Relaxed structures from a DFT study of the etch step (*Ge)(*GeH)2GeH + H2O(g) + NH3(g) → (*Ge)(*GeH)2Ge(OH) + H2(g) + NH3(g) (H2O replacing H, with NH3 as the proton's relay) on Ge(110), with one H on each top Ge atom

They can include metastable forms, forms that only their symmetry keeps from distorting, and reference structures, such as a clean host or a free molecule. Many lattices were held, and may come from another functional. Learned potentials proposed many of the starting structures, and made any amorphous part.

A slab (60 Ge, 24 H and 1 O atoms), relaxed in r2SCAN+rVV10 with the first 24 atoms held:
85
Lattice="11.9997 0 0 0 11.3135 0 0 0 27.5" pbc="T T F"
H 2 0.518 6
H 6 0.518 6
H 10 0.518 6
H 0 3.724 6
H 4 3.724 6
H 8 3.724 6
H 2 6.175 6
H 6 6.175 6
H 10 6.175 6
H 0 9.381 6
H 4 9.381 6
H 8 9.381 6
Ge 2 1.414 7.253
Ge 6 1.414 7.253
Ge 10 1.414 7.253
Ge 0 2.828 7.253
Ge 4 2.828 7.253
Ge 8 2.828 7.253
Ge 2 7.071 7.253
Ge 6 7.071 7.253
Ge 10 7.071 7.253
Ge 0 8.485 7.253
Ge 4 8.485 7.253
Ge 8 8.485 7.253
Ge 2.003 -0.001 9.239
Ge 10.001 0.001 9.238
Ge 3.996 4.245 9.237
Ge 7.996 4.243 9.238
Ge 11.997 4.244 9.236
Ge 1.997 5.658 9.238
Ge 5.997 5.657 9.238
Ge 9.996 5.656 9.238
Ge 0.001 9.901 9.236
Ge 4.002 9.897 9.241
Ge 8.002 9.9 9.239
Ge 6.001 11.311 9.234
Ge 2.001 1.411 11.236
Ge 5.999 1.416 11.225
Ge 10.001 1.413 11.235
Ge 0.002 2.831 11.233
Ge 3.999 2.832 11.235
Ge 8.001 2.83 11.236
Ge 1.998 7.069 11.235
Ge 6.001 7.066 11.238
Ge 9.999 7.066 11.236
Ge 4 8.483 11.24
Ge 8.001 8.486 11.236
Ge 11.998 8.487 11.233
Ge 1.997 0.002 13.237
Ge 6.003 0.001 13.22
Ge 9.997 0.002 13.232
Ge 0.001 4.24 13.236
Ge 3.997 4.244 13.237
Ge 8.001 4.235 13.241
Ge 1.998 5.663 13.237
Ge 6.003 5.656 13.239
Ge 10.001 5.655 13.236
Ge 4 9.903 13.234
Ge 8.001 9.895 13.239
Ge 11.998 9.897 13.234
Ge 1.99 1.43 15.217
Ge 6.003 1.445 15.195
Ge 10.001 1.417 15.22
Ge 3.986 2.822 15.223
Ge 8.012 2.816 15.232
Ge 11.991 2.816 15.218
Ge 2.001 7.089 15.22
Ge 6.014 7.087 15.218
Ge 10.004 7.081 15.216
Ge 0.001 8.475 15.217
Ge 4.009 8.469 15.21
Ge 8.012 8.479 15.226
H 1.991 0.519 16.472
H 10.01 0.508 16.473
H 3.982 3.727 16.48
H 8.007 3.725 16.484
H 11.995 3.72 16.475
H 2.006 6.182 16.476
H 6 6.182 16.475
H 10.01 6.173 16.471
H -0.001 9.38 16.474
H 4.003 9.382 16.471
H 8.013 9.382 16.48
O 6.116 0.403 16.668
H 5.384 11.088 16.712

A slab (60 Ge, 24 H and 1 O atoms), relaxed in r2SCAN+rVV10 with the first 24 atoms held:
85
Lattice="11.9997 0 0 0 11.3135 0 0 0 27.5" pbc="T T F"
H 2 0.518 6
H 6 0.518 6
H 10 0.518 6
H 0 3.724 6
H 4 3.724 6
H 8 3.724 6
H 2 6.175 6
H 6 6.175 6
H 10 6.175 6
H 0 9.381 6
H 4 9.381 6
H 8 9.381 6
Ge 2 1.414 7.253
Ge 6 1.414 7.253
Ge 10 1.414 7.253
Ge 0 2.828 7.253
Ge 4 2.828 7.253
Ge 8 2.828 7.253
Ge 2 7.071 7.253
Ge 6 7.071 7.253
Ge 10 7.071 7.253
Ge 0 8.485 7.253
Ge 4 8.485 7.253
Ge 8 8.485 7.253
Ge 2 0.001 9.239
Ge 10 0 9.238
Ge 3.995 4.243 9.237
Ge 7.995 4.243 9.237
Ge 11.997 4.244 9.235
Ge 1.997 5.657 9.238
Ge 5.995 5.655 9.238
Ge 9.997 5.656 9.238
Ge 0 9.9 9.237
Ge 3.997 9.897 9.237
Ge 8.001 9.9 9.235
Ge 5.999 11.309 9.232
Ge 2.001 1.411 11.237
Ge 6.002 1.411 11.224
Ge 10.001 1.412 11.234
Ge 0.001 2.83 11.231
Ge 4.002 2.828 11.233
Ge 8.002 2.83 11.233
Ge 2 7.063 11.238
Ge 5.997 7.064 11.236
Ge 10.001 7.066 11.235
Ge 0 8.483 11.233
Ge 3.997 8.484 11.235
Ge 7.999 8.481 11.227
Ge 0.002 4.236 13.236
Ge 4.006 4.229 13.241
Ge 8.002 4.236 13.237
Ge 2.004 5.649 13.238
Ge 6.001 5.654 13.239
Ge 10.002 5.655 13.236
Ge 0.003 9.894 13.233
Ge 4 9.891 13.237
Ge 8 9.899 13.219
Ge 2.003 11.311 13.234
Ge 5.997 11.308 13.217
Ge 10.003 11.311 13.232
Ge 1.997 1.414 15.22
Ge 5.995 1.428 15.196
Ge 10.005 1.421 15.216
Ge 0.004 2.807 15.215
Ge 3.99 2.806 15.231
Ge 8.008 2.811 15.223
Ge 2.005 7.078 15.216
Ge 5.992 7.085 15.217
Ge 10.005 7.086 15.216
Ge 0.007 8.469 15.213
Ge 3.995 8.476 15.224
Ge 7.997 8.466 15.194
H 1.989 0.507 16.474
H 10.005 0.51 16.47
H 0.001 3.712 16.471
H 3.998 3.713 16.484
H 8.012 3.719 16.479
H 1.999 6.172 16.472
H 6.01 6.183 16.476
H 9.995 6.184 16.475
H 0.008 9.374 16.469
H 3.993 9.381 16.477
H 7.996 9.387 16.451
O 5.901 0.379 16.666
H 6.61 11.036 16.671
